Relaxed structures: PbMn2O6

Films of PbMn2O6 with (11-20) faces were cut to different thicknesses. Each has the bulk's composition, and bare surfaces. Indices refer to the conventional cell of the ordered crystal (P-31m). The in-plane lattice was held at the bulk's, and all atoms relaxed.

The (11-20) surface of PbMn2O6 (P-31m), 4.9 Å film, spin-polarized, not the ground state, relaxed in PBEsol:
18
Lattice="8.5202 0 0 0 4.6421 0 0 0 17.2876" pbc="T T F"
O 2.513 2.789 6.377
O 6.007 2.789 6.377
O 0 3.526 6.844
Pb 4.26 4.333 7.32
Mn 1.341 2.551 7.497
Mn 7.179 2.551 7.497
O 0 1.342 7.783
O 2.584 1.216 8.373
O 5.936 1.216 8.373
O 1.676 3.426 8.914
O 6.844 3.426 8.914
O 4.26 3.3 9.504
Mn 2.919 2.092 9.79
Mn 5.601 2.092 9.79
Pb 0 0.31 9.968
O 4.26 1.116 10.444
O 1.747 1.853 10.911
O 6.773 1.853 10.911

The (11-20) surface of PbMn2O6 (P-31m), 7.4 Å film, spin-polarized, not the ground state, relaxed in PBEsol:
27
Lattice="8.5202 0 0 0 4.6421 0 0 0 19.7473" pbc="T T F"
O 2.438 2.018 6.24
O 6.082 2.018 6.24
O 0 3.037 6.774
Pb 4.26 0.169 7.397
Mn 1.358 2.071 7.416
Mn 7.162 2.071 7.416
O 0 0.898 7.599
O 2.497 1.021 8.576
O 6.023 1.021 8.576
O 1.599 3.174 8.728
O 6.922 3.174 8.728
O 4.26 3.163 9.01
Pb 0 0 9.874
Mn 2.843 2.321 9.874
Mn 5.678 2.321 9.874
O 4.26 1.479 10.737
O 1.599 1.468 11.019
O 6.922 1.468 11.019
O 2.497 3.621 11.171
O 6.023 3.621 11.171
O 0 3.744 12.148
Mn 1.358 2.572 12.332
Mn 7.162 2.572 12.332
Pb 4.26 4.473 12.35
O 0 1.605 12.973
O 2.438 2.624 13.507
O 6.082 2.624 13.507

The (11-20) surface of PbMn2O6 (P-31m), 7.4 Å film, spin-polarized, not the ground state, relaxed in r2SCAN:
27
Lattice="8.5284 0 0 0 4.5838 0 0 0 19.7473" pbc="T T F"
O 2.443 2.028 6.223
O 6.085 2.028 6.223
O 0 3.005 6.747
Pb 4.264 0.143 7.359
Mn 1.364 2.047 7.397
Mn 7.164 2.047 7.397
O 0 0.878 7.594
O 2.518 0.998 8.552
O 6.011 0.998 8.552
O 1.582 3.135 8.724
O 6.946 3.135 8.724
O 4.264 3.127 9.003
Pb 0 0 9.874
Mn 2.848 2.292 9.874
Mn 5.681 2.292 9.874
O 4.264 1.457 10.744
O 1.582 1.449 11.024
O 6.946 1.449 11.024
O 2.518 3.586 11.195
O 6.011 3.586 11.195
O 0 3.705 12.153
Mn 1.364 2.537 12.35
Mn 7.164 2.537 12.35
Pb 4.264 4.441 12.388
O 0 1.579 13
O 2.443 2.556 13.524
O 6.085 2.556 13.524

The (11-20) surface of PbMn2O6 (P-31m), 9.8 Å film, spin-polarized, not the ground state, relaxed in PBEsol:
36
Lattice="8.5202 0 0 0 4.6421 0 0 0 22.2069" pbc="T T F"
O 2.444 2.466 6.265
O 6.076 2.466 6.265
O 0 3.318 6.958
Pb 4.26 0.035 7.41
Mn 1.368 2.279 7.424
Mn 7.152 2.279 7.424
O 0 1.099 7.462
O 2.451 1.068 8.418
O 6.07 1.068 8.418
O 1.6 3.199 8.87
O 6.92 3.199 8.87
O 4.26 3.103 9.048
Pb 0 0.082 9.814
Mn 2.848 2.187 9.871
Mn 5.672 2.187 9.871
O 4.26 1.19 10.485
O 1.593 1.296 10.919
O 6.927 1.296 10.919
O 2.667 3.346 11.288
O 5.853 3.346 11.288
O 0 3.452 11.722
Mn 1.412 2.456 12.336
Mn 7.108 2.456 12.336
Pb 4.26 4.56 12.393
O 0 1.539 13.159
O 2.66 1.443 13.336
O 5.86 1.443 13.336
O 1.809 3.574 13.789
O 6.711 3.574 13.789
O 4.26 3.543 14.745
Mn 2.892 2.363 14.783
Mn 5.628 2.363 14.783
Pb 0 4.607 14.797
O 4.26 1.325 15.249
O 1.816 2.176 15.942
O 6.704 2.176 15.942

The (11-20) surface of PbMn2O6 (P-31m), 9.8 Å film, spin-polarized, not the ground state, relaxed in r2SCAN:
36
Lattice="8.5284 0 0 0 4.5838 0 0 0 22.2069" pbc="T T F"
O 2.466 2.358 6.281
O 6.062 2.358 6.281
O 0 3.209 6.817
Pb 4.264 0.089 7.282
Mn 1.368 2.273 7.444
Mn 7.161 2.273 7.444
O 0 1.066 7.826
O 2.581 1.128 8.42
O 5.947 1.128 8.42
O 1.555 3.27 8.909
O 6.973 3.27 8.909
O 4.264 3.16 9.101
Pb 0 0.053 9.866
Mn 2.859 2.215 9.854
Mn 5.669 2.215 9.854
O 4.264 1.195 10.556
O 1.525 1.269 10.806
O 7.003 1.269 10.806
O 2.739 3.314 11.4
O 5.79 3.314 11.4
O 0 3.389 11.651
Pb 4.264 4.531 12.341
Mn 1.405 2.369 12.353
Mn 7.123 2.369 12.353
O 0 1.424 13.106
O 2.709 1.314 13.298
O 5.819 1.314 13.298
O 1.683 3.456 13.787
O 6.845 3.456 13.787
O 4.264 3.518 14.381
Mn 2.896 2.311 14.763
Mn 5.632 2.311 14.763
Pb 0 4.495 14.925
O 4.264 1.375 15.389
O 1.798 2.225 15.926
O 6.73 2.225 15.926
